Relaxed point defects in Mg3Sn2O7 (Cmc21)

Each is one defect in a periodic cell, named by the atoms that it adds and removes. Nearby atoms may have rearranged, and its site needn't be the most stable one. Unless it was free, the lattice is the bulk crystal's, which may come from another functional.

One Mg vacancy (Mg23O56Sn16, charge -2), loosely relaxed in r2SCAN:
95
Lattice="0 0 10.8412 9.1964 2.6561 5.4206 0 10.6243 5.4206" pbc="T T T"
Sn 1.945 1.357 2.891
O 0.004 0.677 3.417
O 0.002 5.946 3.382
O 1.416 3.154 3.798
O 6.569 2.963 4.538
O 2.542 5.659 4.574
O 3.829 3.287 5.222
Mg 0.004 6.593 5.419
Sn 1.947 3.964 5.614
Sn 1.894 9.32 5.615
Mg 5.538 4.084 5.936
Mg 3.651 6.729 5.927
Mg 3.682 1.4 5.951
O 1.416 2.18 6.494
O 7.654 4.866 6.532
O 1.482 7.432 6.469
O 6.656 2.278 7.321
O 2.554 4.966 7.28
O 6.644 7.629 7.278
O 2.56 10.274 7.294
O 3.79 2.009 7.92
O 5.337 4.662 7.949
O 3.839 7.349 7.931
O 5.387 10.018 7.916
Mg 0.014 4.055 8.123
Mg 9.195 6.669 8.099
Sn 7.255 4.004 8.305
Sn 1.956 6.658 8.318
Sn 7.253 9.308 8.323
Sn 1.888 1.333 8.364
O 0.001 0.575 8.564
Mg 3.644 3.879 8.641
Mg 5.524 6.546 8.635
Mg 3.701 9.237 8.638
Mg 5.552 11.91 8.68
O 0.001 5.971 8.793
O 1.485 3.201 9.147
O 7.762 5.814 9.207
O 1.436 8.453 9.199
O 7.787 11.093 9.212
O 6.682 3.021 10.007
O 2.499 5.692 10.025
O 6.644 8.311 9.986
O 2.548 10.988 9.998
O 3.845 3.285 10.623
O 5.371 5.929 10.632
O 3.841 8.59 10.626
O 5.393 11.25 10.655
Mg 0.007 6.572 10.827
Mg 9.189 3.907 10.863
Sn 1.935 3.934 11.031
Sn 7.247 6.623 11.037
Sn 1.965 9.283 11.025
Sn 7.294 11.97 11.042
Mg 3.655 1.407 11.371
Mg 5.543 4.048 11.375
Mg 3.686 6.702 11.359
Mg 5.548 9.378 11.365
O 0.008 9.936 11.441
O 0.003 4.667 11.516
O 9.192 7.326 11.527
O 9.193 12.435 11.622
O 7.767 4.838 11.914
O 1.414 7.497 11.925
O 7.718 10.081 11.894
O 1.522 2.216 11.967
O 6.678 2.298 12.704
O 2.566 4.97 12.701
O 6.614 7.632 12.692
O 2.535 10.263 12.699
O 5.403 4.673 13.347
O 3.827 7.354 13.346
O 3.858 2.027 13.374
O 5.36 10 13.364
Mg 9.194 12.049 13.597
Sn 1.952 6.65 13.743
Sn 7.244 9.314 13.743
Sn 7.309 3.995 13.792
Mg 3.711 3.907 14.065
Mg 5.534 6.552 14.055
Mg 3.654 9.252 14.092
Mg 5.474 11.881 14.065
O 7.722 5.87 14.561
O 1.407 8.438 14.623
O 7.795 11.088 14.642
O 6.692 8.352 15.447
O 2.627 10.931 15.374
O 5.356 5.961 16.034
O 3.797 8.599 16.063
O 5.374 11.248 16.052
Sn 7.269 6.598 16.447
Sn 7.246 11.933 16.451
Mg 5.493 9.357 16.777
O 7.818 10.162 17.364
Mg 9.189 11.95 18.895

One Mg vacancy (Mg23O56Sn16, charge -1, atomic moments summing to 0.9 μB), loosely relaxed in r2SCAN:
95
Lattice="0 0 10.8412 9.1964 2.6561 5.4206 0 10.6243 5.4206" pbc="T T T"
Mg 0.006 3.926 2.616
Sn 1.905 1.342 2.931
O 0.008 5.923 3.38
O 1.395 3.125 3.843
O 2.612 5.608 4.528
O 6.61 3.002 4.58
O 3.806 3.224 5.198
Mg 0.021 1.243 5.502
Sn 1.948 3.955 5.625
Sn 1.891 9.302 5.603
Mg 5.448 4.005 5.928
Mg 3.671 6.709 5.92
Mg 3.67 1.36 5.991
O 0 4.656 6.116
O 0.004 9.767 6.217
O 1.495 7.404 6.432
O 1.434 2.176 6.52
O 8.01 5.036 6.697
O 6.637 7.654 7.241
O 6.665 2.33 7.291
O 2.617 4.971 7.257
O 2.546 10.321 7.266
O 3.804 2.036 7.949
O 5.419 4.697 7.881
O 3.85 7.363 7.913
O 5.38 10.032 7.918
Mg 0.005 9.377 8.189
Sn 1.972 6.658 8.294
Sn 7.262 9.313 8.325
Sn 1.891 1.343 8.38
Sn 7.274 3.991 8.357
Mg 5.55 6.59 8.639
Mg 3.69 9.244 8.636
Mg 3.686 3.912 8.66
Mg 5.49 11.923 8.679
O 0.012 5.988 8.766
O 9.185 3.299 8.893
O 1.452 3.207 9.155
O 7.752 5.807 9.227
O 1.457 8.453 9.189
O 7.798 11.098 9.213
O 6.588 2.975 9.986
O 2.568 5.672 9.972
O 6.621 8.282 9.96
O 2.567 10.967 9.993
O 5.367 5.889 10.627
O 3.852 8.591 10.624
O 5.395 11.272 10.646
O 3.77 3.231 10.667
Mg 9.184 9.22 10.839
Sn 1.896 3.989 10.997
Sn 7.241 6.604 11.04
Sn 1.978 9.274 11.035
Sn 7.305 11.968 11.034
Mg 5.558 9.387 11.343
Mg 3.738 1.327 11.365
Mg 5.504 4.017 11.414
Mg 3.701 6.703 11.35
O 0.007 9.926 11.449
O 7.751 4.809 11.911
O 1.435 7.488 11.906
O 7.703 10.072 11.869
O 1.142 2.411 12.149
O 6.61 2.309 12.696
O 2.542 4.959 12.677
O 6.622 7.615 12.691
O 2.568 10.29 12.692
O 3.76 2.056 13.305
O 3.83 7.333 13.34
O 5.365 10.013 13.342
O 5.387 4.662 13.373
Mg 9.188 6.721 13.54
Mg 0.001 9.285 13.472
Sn 1.945 6.639 13.737
Sn 7.239 9.315 13.722
Sn 7.305 3.99 13.793
O 9.195 3.227 13.972
Mg 3.659 3.939 14.072
Mg 5.534 6.538 14.058
Mg 3.67 9.231 14.074
Mg 5.498 11.893 14.064
O 7.729 5.858 14.569
O 1.433 8.447 14.597
O 7.804 11.08 14.646
O 6.67 8.351 15.415
O 2.582 10.971 15.422
O 5.396 11.197 16.037
O 5.422 5.911 16.079
O 3.798 8.596 16.056
Mg 9.189 9.315 16.201
Sn 7.3 6.647 16.419
Sn 7.241 11.929 16.463
Mg 5.5 9.319 16.79
O 9.194 7.429 16.864
O 7.828 10.181 17.38

One Sn vacancy (Mg24O56Sn15, charge -4), loosely relaxed in r2SCAN:
95
Lattice="0 0 10.8412 9.1964 2.6561 5.4206 0 10.6243 5.4206" pbc="T T T"
Mg 0.35 3.809 2.684
O 1.492 3.092 4.086
Mg 0.805 1.316 4.923
O 2.388 5.896 4.918
O 3.892 3.409 5.287
Mg 0.185 6.651 5.383
Sn 1.902 9.268 5.685
Sn 1.982 4.033 5.758
Mg 5.688 4.083 5.825
Mg 3.776 1.497 5.883
Mg 3.88 6.833 5.969
O 0.017 4.757 6.099
O 7.686 4.794 6.298
O 1.62 2.163 6.61
O 1.207 7.641 6.816
O 6.471 2.398 7.077
O 6.47 7.708 7.077
O 2.333 10.068 7.481
O 2.444 4.815 7.608
O 5.422 4.795 7.783
O 5.39 10.014 7.85
O 3.844 1.923 7.985
O 3.779 7.35 7.972
Mg 0.37 9.47 8.144
Sn 7.316 9.284 8.192
Sn 7.265 3.995 8.276
Sn 1.924 6.641 8.427
Sn 1.954 1.321 8.45
Mg 3.954 3.825 8.593
Mg 5.6 6.639 8.601
Mg 3.723 9.365 8.743
O 9.022 3.251 8.806
O 9.186 8.526 8.782
O 7.796 5.876 9.004
O 1.097 2.983 9.36
O 1.272 8.267 9.552
O 6.403 2.968 9.841
O 6.579 8.244 9.786
O 2.578 10.905 10.231
O 2.243 5.927 10.341
O 3.635 3.491 10.475
O 5.44 5.908 10.497
O 5.391 11.236 10.5
O 3.867 8.534 10.734
Mg 0.139 1.333 10.832
Mg 0.24 6.696 10.825
Sn 7.311 6.567 10.91
Sn 7.265 11.96 10.93
Sn 1.82 4.017 11.008
Sn 2.022 9.268 11.213
Mg 5.659 9.349 11.239
Mg 3.897 6.633 11.384
O 0.079 10.021 11.45
O 9.123 12.66 11.492
Mg 5.179 3.308 11.601
O 7.694 10.053 11.667
O 8.095 5.035 11.992
O 1.204 2.468 12.138
Mg 2.736 1.258 12.257
O 1.218 7.695 12.304
O 6.767 2.338 12.495
O 6.582 7.659 12.52
O 2.364 4.851 12.922
O 4.145 2.172 13.096
O 5.37 4.651 13.218
O 2.365 10.029 13.156
O 5.424 10.037 13.187
Mg 9.127 6.59 13.43
O 3.819 7.249 13.386
Mg 0.188 9.293 13.51
Sn 7.314 4.002 13.572
Sn 7.314 9.324 13.616
Sn 1.937 6.601 13.867
Mg 5.631 6.502 13.977
Mg 5.62 11.888 14.012
Mg 3.623 3.706 14.101
Mg 3.953 9.124 14.058
O 9.177 3.257 14.194
O 9.155 8.544 14.197
O 7.827 11.198 14.328
O 7.607 5.869 14.497
O 1.16 8.204 14.978
O 6.598 2.96 15.197
O 6.498 8.307 15.204
O 2.185 11.181 15.796
O 5.55 11.211 15.889
O 5.369 5.952 15.952
O 3.797 8.681 16.031
Sn 7.407 11.991 16.235
Sn 7.26 6.681 16.36
Mg 5.61 9.459 16.709
O 9.11 7.436 16.894
O 7.767 10.088 17.136
Mg 5.683 11.902 19.327
O 7.725 11.153 19.843

One interstitial O atom (Mg24O57Sn16, charge -2), loosely relaxed in r2SCAN:
97
Lattice="0 0 10.8412 9.1964 2.6561 5.4206 0 10.6243 5.4206" pbc="T T T"
Sn 1.943 1.33 2.812
O 0.057 0.622 3.29
O 1.604 3.232 3.585
O 2.639 5.606 4.355
O 6.444 2.837 4.546
O 3.804 3.251 5.144
Sn 1.907 3.979 5.525
Mg 3.546 6.702 5.843
Mg 3.561 1.376 5.891
Mg 5.452 4.078 5.917
O 0.056 4.764 6.123
O 0.033 9.965 6.067
O 1.489 2.086 6.311
O 7.562 4.359 6.278
O 1.476 7.398 6.257
O 2.645 5.012 7.106
O 2.682 10.355 7.058
O 6.247 8.066 7.157
O 6.899 2.07 7.671
O 3.762 2.028 7.848
O 3.745 7.373 7.819
O 7.338 6.159 7.88
O 5.327 4.504 7.964
O 5.328 10.217 8.096
Sn 1.874 1.3 8.205
Sn 1.88 6.638 8.208
Sn 7.321 4.107 8.333
Mg 9.146 6.683 8.304
Mg 5.413 6.509 8.438
Sn 7.147 9.377 8.414
Mg 3.554 3.901 8.566
Mg 3.607 9.271 8.566
O 0.043 5.891 8.8
O 9.19 8.618 8.77
Mg 5.381 12.042 8.797
O 1.471 8.541 8.971
O 1.385 3.145 9.053
O 7.962 10.917 9.583
O 8.344 5.476 9.837
O 2.655 5.564 9.786
O 2.674 10.906 9.81
O 6.89 3.219 10.273
O 6.878 8.476 10.261
O 3.771 3.226 10.528
O 3.798 8.541 10.521
O 5.456 5.993 10.553
Mg 0.005 1.224 10.814
Mg 8.959 9.326 10.788
O 5.367 11.239 10.821
Sn 1.872 3.985 10.925
Mg 8.981 3.973 10.897
Sn 1.898 9.271 10.903
Sn 7.319 6.62 11.111
Mg 3.602 6.676 11.236
Sn 7.226 11.965 11.19
Mg 3.613 1.37 11.308
Mg 5.345 4.123 11.278
Mg 5.355 9.346 11.398
O 0.058 10.031 11.502
O 1.46 7.391 11.674
O 1.416 2.158 11.796
O 7.989 10.324 12.265
O 8.015 5.054 12.358
O 2.659 5.038 12.482
O 2.662 10.309 12.51
O 6.902 2.172 12.937
O 6.768 7.521 12.88
O 3.812 2.102 13.232
O 3.826 7.351 13.222
O 5.37 4.645 13.296
O 5.388 9.921 13.401
Mg 8.952 11.961 13.543
Mg 8.959 6.615 13.553
Sn 1.899 6.657 13.601
Sn 7.274 9.281 13.843
Sn 7.221 3.994 13.879
Mg 3.567 3.958 13.992
Mg 3.575 9.204 13.976
Mg 5.337 11.815 14.044
Mg 5.443 6.513 14.093
O 9.184 3.256 14.273
O 1.472 8.532 14.389
O 7.714 5.751 14.872
O 8.017 10.887 14.992
O 2.594 10.939 15.256
O 6.9 8.451 15.63
O 3.802 8.573 15.923
O 5.324 5.986 16.108
O 5.408 11.295 16.05
Sn 1.909 9.264 16.34
Mg 8.909 9.264 16.269
Sn 7.266 11.988 16.527
Sn 7.201 6.582 16.707
Mg 5.394 9.373 16.796
O 9.187 7.31 16.983
O 7.984 10.399 17.692
Mg 8.931 11.936 18.956

One interstitial O atom (Mg24O57Sn16, charge -1, atomic moments summing to 0.9 μB), loosely relaxed in r2SCAN:
97
Lattice="0 0 10.8412 9.1964 2.6561 5.4206 0 10.6243 5.4206" pbc="T T T"
Sn 1.916 1.317 2.782
O 0.05 0.575 3.336
O 0 5.97 3.362
O 1.574 3.212 3.589
O 2.668 5.604 4.33
O 6.577 2.935 4.653
O 3.834 3.257 5.121
Sn 1.934 3.98 5.511
Mg 3.551 6.71 5.833
Mg 3.556 1.388 5.864
Mg 5.448 4.103 5.942
O 0.05 4.722 6.063
O 0.016 10.021 6.059
O 1.471 7.408 6.239
O 1.5 2.088 6.281
O 7.61 4.576 6.523
O 2.677 10.354 7.036
O 2.673 5.027 7.074
O 6.211 8.058 7.18
O 6.875 2.065 7.674
O 3.783 2.03 7.817
O 3.731 7.384 7.8
O 5.342 4.543 8.009
O 7.241 6.546 8.025
O 5.338 10.191 8.084
Sn 1.89 1.298 8.187
Sn 1.876 6.64 8.191
Mg 9.176 6.712 8.254
Sn 7.27 3.994 8.437
Sn 7.161 9.368 8.45
Mg 3.587 9.276 8.544
Mg 3.538 3.886 8.556
Mg 5.3 6.497 8.551
O 0.021 0.581 8.811
O 0.053 5.875 8.795
Mg 5.363 12.032 8.791
O 1.445 3.174 8.997
O 1.463 8.533 8.962
O 7.979 10.908 9.592
O 8.214 5.424 9.703
O 2.67 5.569 9.768
O 2.676 10.906 9.781
O 6.855 3.182 10.33
O 6.862 8.495 10.319
O 3.772 3.217 10.52
O 3.789 8.535 10.485
O 5.433 5.996 10.606
Mg 8.969 9.32 10.797
O 5.379 11.278 10.783
Sn 1.878 3.975 10.901
Mg 9.011 3.964 10.859
Sn 1.89 9.276 10.884
Sn 7.306 6.619 11.105
Mg 3.563 6.688 11.234
Sn 7.25 11.951 11.19
Mg 3.605 1.363 11.29
Mg 5.312 4.117 11.312
Mg 5.297 9.396 11.362
O 0.046 10.019 11.501
O 1.462 7.389 11.663
O 1.397 2.145 11.757
O 8.022 5.039 12.308
O 8.012 10.331 12.284
O 2.647 5.026 12.475
O 2.686 10.313 12.473
O 6.891 2.14 12.982
O 6.875 7.408 12.99
O 3.798 2.096 13.218
O 3.809 7.363 13.189
O 5.389 4.63 13.321
O 5.403 9.879 13.373
Mg 8.959 11.93 13.545
Mg 8.946 6.595 13.552
Sn 1.893 6.662 13.594
Sn 7.253 3.974 13.849
Sn 7.286 9.255 13.84
Mg 3.558 3.942 13.981
Mg 3.559 9.209 13.965
Mg 5.318 11.769 14.041
Mg 5.353 6.505 14.06
O 1.48 8.538 14.374
O 7.937 5.575 14.999
O 8.004 10.867 15
O 2.65 10.92 15.211
O 6.922 8.44 15.654
O 3.799 8.563 15.907
O 5.408 11.278 16.049
O 5.371 5.994 16.073
Mg 9.072 3.978 16.196
Sn 1.893 9.286 16.317
Mg 8.922 9.273 16.266
Sn 7.263 11.953 16.556
Sn 7.225 6.597 16.685
Mg 5.374 9.378 16.769
O 9.186 7.31 17
O 7.983 10.371 17.708
Mg 8.949 11.927 18.955

One interstitial Mg atom (Mg25O56Sn16, charge +2), loosely relaxed in r2SCAN:
97
Lattice="0 0 10.8412 9.1964 2.6561 5.4206 0 10.6243 5.4206" pbc="T T T"
Sn 2.027 1.292 2.921
O 0.001 6.172 3.381
O 1.364 3.151 3.741
O 6.714 3.048 4.584
O 2.494 5.619 4.571
O 3.873 3.219 5.156
Mg 0.048 1.229 5.41
Mg 0.009 6.763 5.427
Sn 2.087 3.923 5.693
Mg 5.532 4.048 5.899
Mg 3.672 6.739 5.908
Mg 3.746 1.336 5.957
O 0.001 9.944 6.084
O 1.367 2.234 6.538
O 7.793 4.813 6.477
O 1.456 7.503 6.497
O 6.607 7.635 7.224
O 6.602 2.284 7.263
O 2.527 4.937 7.342
O 2.568 10.248 7.305
Mg 9.177 5.749 7.477
O 3.813 2.044 7.892
O 5.369 4.689 7.873
O 3.823 7.313 7.892
O 5.361 10.005 7.885
Mg 0.02 4.026 8.092
Mg 0.027 9.391 8.116
Sn 1.947 1.342 8.319
Sn 7.175 3.928 8.326
Sn 1.936 6.677 8.324
Sn 7.228 9.329 8.271
Mg 3.709 3.913 8.646
Mg 5.523 6.567 8.584
Mg 3.716 9.16 8.612
Mg 5.534 11.874 8.611
O 9.19 3.383 8.736
O 0.001 0.64 8.751
O 7.79 5.809 9.121
O 1.389 3.113 9.228
O 1.444 8.484 9.19
O 7.75 11.127 9.176
Mg 9.168 7.105 9.484
O 6.677 3.031 10.033
O 2.515 5.682 9.993
O 6.713 8.255 9.958
O 2.442 11.058 10.094
O 3.817 3.242 10.595
O 5.314 5.862 10.567
O 3.842 8.602 10.601
O 5.383 11.23 10.574
Mg 0.017 1.189 10.738
Mg 0.019 6.522 10.846
Sn 1.974 3.977 10.995
Sn 1.953 9.268 11.033
Sn 7.24 11.943 11.006
Sn 7.094 6.568 11.114
Mg 3.717 1.378 11.332
Mg 3.657 6.71 11.331
Mg 5.55 9.364 11.326
Mg 5.47 3.979 11.371
O 9.188 7.342 11.387
O 0.004 9.954 11.504
O 1.387 2.162 11.941
O 7.821 4.852 11.899
O 1.439 7.47 11.891
O 7.736 10.147 11.892
O 6.634 2.313 12.676
O 2.579 4.963 12.671
O 6.61 7.638 12.711
O 2.551 10.27 12.712
O 3.837 2.049 13.311
O 5.395 4.703 13.294
O 3.834 7.337 13.314
O 5.369 10.004 13.302
Mg 0.012 9.342 13.535
Sn 7.263 3.998 13.713
Sn 1.969 6.666 13.712
Sn 7.253 9.349 13.734
Mg 3.707 3.937 14.026
Mg 3.703 9.205 14.029
Mg 5.488 11.846 14.044
Mg 5.503 6.57 14.053
O 9.188 8.62 14.194
O 7.754 5.812 14.585
O 1.445 8.459 14.623
O 7.779 11.151 14.586
O 6.64 8.34 15.382
O 2.478 11.034 15.466
O 5.345 5.917 16.014
O 3.83 8.604 16.015
O 5.387 11.241 16.014
Sn 7.205 6.647 16.391
Sn 1.967 9.294 16.44
Sn 7.266 11.918 16.438
Mg 5.513 9.364 16.745
O 9.187 7.239 16.919
O 7.786 10.123 17.298

One interstitial Sn atom (Mg24O56Sn17, charge +4), loosely relaxed in r2SCAN:
97
Lattice="0 0 10.8412 9.1964 2.6561 5.4206 0 10.6243 5.4206" pbc="T T T"
Mg 0.002 3.962 2.714
Sn 2.048 1.313 2.992
O 0.173 0.441 3.389
O 1.579 3.164 3.733
O 6.978 3.19 4.742
O 2.373 5.863 4.854
O 3.869 3.385 5.174
Mg 0.232 6.665 5.396
Sn 1.954 3.987 5.607
Sn 1.977 9.289 5.626
Mg 3.79 1.507 5.802
Mg 3.865 6.797 5.906
Mg 5.532 4.116 5.969
O 0.039 4.723 6.084
O 1.554 2.073 6.338
O 1.152 7.751 6.83
O 7.382 5.116 6.989
Sn 8.433 3.496 7.112
O 6.691 2.436 7.167
O 6.621 7.598 7.285
O 2.443 10.24 7.342
O 2.195 4.763 7.482
O 3.892 1.947 7.841
O 4.862 4.855 7.846
O 3.644 7.461 7.818
O 5.374 9.892 7.863
Sn 2.05 1.199 8.134
Mg 0.166 4.029 8.122
Mg 0.237 9.023 8.181
Sn 7.335 9.294 8.24
Sn 1.912 6.585 8.349
O 0.087 0.579 8.542
Mg 3.451 3.743 8.658
Mg 3.644 9.346 8.653
Mg 5.264 7.179 8.77
O 9.184 8.528 8.8
Sn 6.441 4.654 8.919
O 1.518 2.987 9.273
O 8.114 5.584 9.501
O 1.274 8.162 9.542
O 6.593 8.228 9.887
O 6.582 3.038 9.999
O 2.725 10.836 9.997
Mg 0.428 1.589 10.181
O 2.412 5.738 10.153
O 5.383 11.294 10.442
O 5.524 5.781 10.453
O 3.88 8.44 10.587
O 3.753 3.278 10.684
Mg 9.089 3.975 10.803
Mg 0.192 6.656 10.803
Sn 7.25 11.866 10.852
Sn 1.908 4.006 11.11
Sn 7.373 6.703 11.091
Sn 2.003 9.207 11.091
Mg 3.753 1.35 11.233
Mg 5.568 9.387 11.248
Mg 3.789 6.584 11.424
O 0.011 9.991 11.417
O 9.161 12.65 11.43
O 0.004 4.688 11.548
Mg 5.459 3.815 11.568
O 7.703 10.057 11.696
O 0.935 2.128 12.09
O 7.894 4.957 12.07
O 1.213 7.643 12.227
O 6.583 2.369 12.597
O 6.575 7.585 12.677
O 2.597 4.956 12.767
O 2.455 9.97 12.908
O 3.836 1.999 13.212
O 5.424 10.041 13.188
O 5.423 4.684 13.377
O 3.8 7.275 13.366
Mg 0.22 9.233 13.454
Sn 7.272 9.299 13.649
Sn 7.325 3.979 13.748
Sn 1.928 6.627 13.835
Mg 3.737 3.851 14.047
Mg 3.926 9.131 14.016
Mg 5.675 11.89 13.966
Mg 5.507 6.57 14.066
O 9.129 8.578 14.233
O 7.706 11.175 14.45
O 8.086 5.637 14.86
O 1.164 8.236 14.95
O 6.51 8.27 15.261
O 2.3 11.128 15.523
O 5.444 5.933 15.987
O 3.831 8.666 15.996
O 5.42 11.262 15.955
Sn 7.268 6.739 16.401
Sn 7.326 11.908 16.386
Mg 5.593 9.407 16.707
O 7.696 10.03 17.151
Mg 5.564 11.764 19.27
O 7.696 11.194 19.793

One interstitial Sn atom (Mg24O56Sn17, charge +2), loosely relaxed in r2SCAN:
97
Lattice="0 0 10.8412 9.1964 2.6561 5.4206 0 10.6243 5.4206" pbc="T T T"
Sn 1.984 1.28 2.924
O 0.028 0.649 3.339
O 1.607 3.024 3.976
Mg 0.148 4.322 4.2
O 2.461 5.525 4.549
O 6.876 3.142 4.726
O 4.016 3.164 5.211
Mg 0.019 6.608 5.607
Sn 2.236 3.817 5.793
Mg 5.576 4.093 5.933
Mg 3.598 6.738 5.886
Mg 3.781 1.258 5.96
O 0.005 9.901 6.093
O 1.515 7.479 6.445
O 1.382 2.136 6.515
O 7.826 4.929 6.468
O 6.711 2.27 7.319
O 2.716 5.008 7.292
Sn 9.154 6.321 7.334
O 6.793 7.521 7.266
O 2.514 10.228 7.29
O 3.823 2.067 7.876
O 5.481 4.741 7.898
O 3.845 7.398 7.874
O 5.377 9.934 7.875
Mg 0.002 9.354 8.125
Sn 1.948 1.337 8.311
Sn 1.979 6.701 8.287
Sn 7.267 9.309 8.314
Sn 7.268 3.952 8.37
Mg 3.832 3.931 8.618
Mg 5.496 6.637 8.64
Mg 5.487 11.798 8.575
Mg 3.688 9.236 8.661
O 9.177 8.838 9.022
O 1.436 3.172 9.099
O 7.701 11.178 9.133
O 1.378 8.414 9.241
O 7.914 5.568 9.542
O 2.599 5.721 9.927
O 6.621 8.178 9.92
O 6.653 2.969 10.011
O 2.619 10.915 9.981
O 5.416 11.212 10.55
O 3.865 3.246 10.55
O 5.283 5.848 10.618
O 3.827 8.581 10.628
Sn 2.043 4.017 10.839
Mg 9.104 3.987 10.822
Sn 1.941 9.282 11.043
Sn 7.252 11.931 11.004
Sn 7.075 6.542 11.162
Mg 3.706 1.404 11.319
Mg 3.638 6.732 11.333
Mg 5.545 9.334 11.307
Mg 5.509 3.969 11.397
O 9.174 7.265 11.514
O 1.333 2.253 11.889
O 1.407 7.464 11.888
O 7.713 10.124 11.871
O 7.7 4.789 11.996
O 2.441 4.907 12.634
O 6.588 2.292 12.705
O 6.486 7.676 12.691
O 2.596 10.293 12.691
O 3.803 2.004 13.268
O 5.305 4.61 13.348
O 3.77 7.275 13.311
O 5.34 10.061 13.283
Mg 9.157 6.72 13.558
Sn 1.891 6.647 13.727
Sn 7.197 9.362 13.705
Sn 7.212 3.962 13.766
Mg 5.415 6.478 13.988
O 9.186 8.679 14.027
Mg 3.698 9.158 13.984
Mg 3.599 3.87 14.051
Mg 5.489 11.901 14.068
O 9.192 3.319 14.181
O 7.624 5.863 14.504
O 1.481 8.518 14.552
O 7.836 11.059 14.675
O 6.557 8.437 15.379
O 2.409 11.103 15.505
O 5.272 5.934 15.997
O 3.807 8.616 15.977
O 5.37 11.262 16.022
Mg 9.186 9.407 16.06
Mg 9.164 3.799 16.18
Sn 7.09 6.721 16.261
O 9.164 7.366 16.384
Sn 1.949 9.303 16.403
Sn 7.257 11.916 16.473
Mg 5.438 9.425 16.742
O 9.192 12.652 16.927
O 7.791 10.119 17.333
Mg 9.189 12.026 18.955

O in place of one Mg atom (Mg23O57Sn16, charge -2), loosely relaxed in r2SCAN:
96
Lattice="0 0 10.8412 9.1964 2.6561 5.4206 0 10.6243 5.4206" pbc="T T T"
Mg 0.231 3.946 2.713
Sn 1.893 1.326 3.018
O 1.158 2.914 4.209
O 6.256 2.869 4.27
O 2.338 5.847 4.905
O 3.774 3.348 5.242
Mg 0.245 6.703 5.429
Mg 0.233 1.347 5.496
Sn 1.926 4.002 5.736
Sn 1.896 9.367 5.75
Mg 5.566 4.073 5.853
Mg 3.89 1.463 5.955
Mg 3.822 6.791 5.967
O 7.549 4.803 6.247
O 1.235 2.418 6.896
O 1.35 7.619 6.851
O 6.495 2.391 7.036
O 6.521 7.691 7.023
O 2.452 4.87 7.538
O 2.327 10.071 7.686
O 5.378 4.684 7.823
O 5.416 10.036 7.775
O 3.787 1.926 7.966
O 3.856 7.283 8.003
Mg 0.244 3.993 8.101
Sn 7.295 3.938 8.217
Mg 0.242 9.256 8.162
Sn 7.319 9.29 8.179
Mg 5.669 6.547 8.541
Sn 1.982 6.621 8.481
Sn 1.877 1.322 8.557
Mg 3.908 9.164 8.644
Mg 3.788 3.8 8.692
O 9.149 3.238 8.829
O 9.174 8.555 8.793
O 7.701 5.855 8.932
O 1.517 3.16 9.398
O 1.236 8.223 9.598
O 6.518 8.234 9.731
O 6.504 2.92 9.774
O 2.353 5.843 10.383
O 2.336 11.181 10.358
O 5.422 5.891 10.505
O 5.411 11.195 10.508
O 3.819 8.672 10.654
O 3.856 3.371 10.755
Mg 0.261 6.666 10.833
Sn 7.316 6.633 10.9
Sn 7.332 12.027 10.876
Sn 1.931 3.935 11.202
Sn 1.964 9.321 11.174
Mg 5.678 9.373 11.249
Mg 5.723 4.05 11.33
Mg 3.912 6.785 11.349
Mg 3.942 1.482 11.361
O 9.165 7.405 11.52
O 7.732 4.782 11.716
O 7.705 10.048 11.658
O 9.162 12.41 11.653
O 1.225 7.694 12.296
O 1.179 2.483 12.393
O 6.479 7.714 12.429
O 6.524 2.383 12.469
O 2.389 4.781 13.089
O 2.355 10.086 13.056
O 5.455 4.75 13.247
O 5.4 10.045 13.204
O 3.792 1.918 13.376
O 3.808 7.308 13.363
Mg 0.238 9.231 13.501
Sn 7.315 9.314 13.572
Sn 7.357 4.025 13.817
O 9.19 3.17 13.944
Sn 1.959 6.624 13.877
Mg 5.636 6.61 13.943
Mg 5.634 11.882 13.965
Mg 3.971 3.79 14.066
Mg 3.876 9.203 14.1
O 9.183 8.58 14.22
O 7.707 6.034 14.318
O 7.728 11.18 14.393
O 1.225 8.237 14.995
O 6.487 8.308 15.151
O 2.524 11.114 15.73
O 5.383 5.946 15.914
O 5.43 11.198 15.913
O 8.331 4.09 16.023
O 3.784 8.666 16.114
Sn 7.314 6.721 16.248
Sn 7.309 11.954 16.33
Mg 5.629 9.364 16.678
O 9.166 7.387 16.916
O 9.187 12.643 16.864
O 7.746 10.061 17.106
Mg 5.653 11.882 19.387
O 7.727 11.186 19.803
